Relaxed surfaces of IrB2H (P2/c)

Miller indices refer to the conventional cell with roughly a = 8.0 Å, b = 4.0 Å, c = 5.5 Å, beta = 96.5°. A slab's termination, or an adsorbate's site, needn't be the most stable one. Unless it was free, the lattice is the bulk crystal's, which may come from another functional.

A (100) slab (16 B, 8 H and 8 Ir atoms), relaxed in r2SCAN:
32
Lattice="4.0147 0 0 0 5.3487 0 0 0 28.462" pbc="T T F"
H 2.614 2.437 7.166
H 1.401 5.111 7.166
B 2.564 2.554 8.365
B 1.45 5.228 8.365
Ir 0.635 1.764 9.041
Ir 3.38 4.439 9.041
B 2.601 1.045 9.417
B 1.414 3.719 9.417
B 1.415 1.639 11.06
B 2.6 4.313 11.06
Ir 3.38 0.919 11.438
Ir 0.635 3.593 11.438
B 1.448 0.13 12.111
B 2.566 2.804 12.111
H 1.393 0.25 13.31
H 2.622 2.924 13.31
H 2.622 1.101 15.151
H 1.393 3.776 15.151
B 2.566 1.221 16.351
B 1.448 3.895 16.351
Ir 0.635 0.432 17.024
Ir 3.38 3.107 17.024
B 1.415 2.386 17.402
B 2.6 5.061 17.402
B 1.414 0.306 19.045
B 2.601 2.98 19.045
Ir 0.635 2.261 19.421
Ir 3.38 4.935 19.421
B 2.564 1.471 20.096
B 1.45 4.146 20.096
H 2.614 1.589 21.296
H 1.401 4.263 21.296
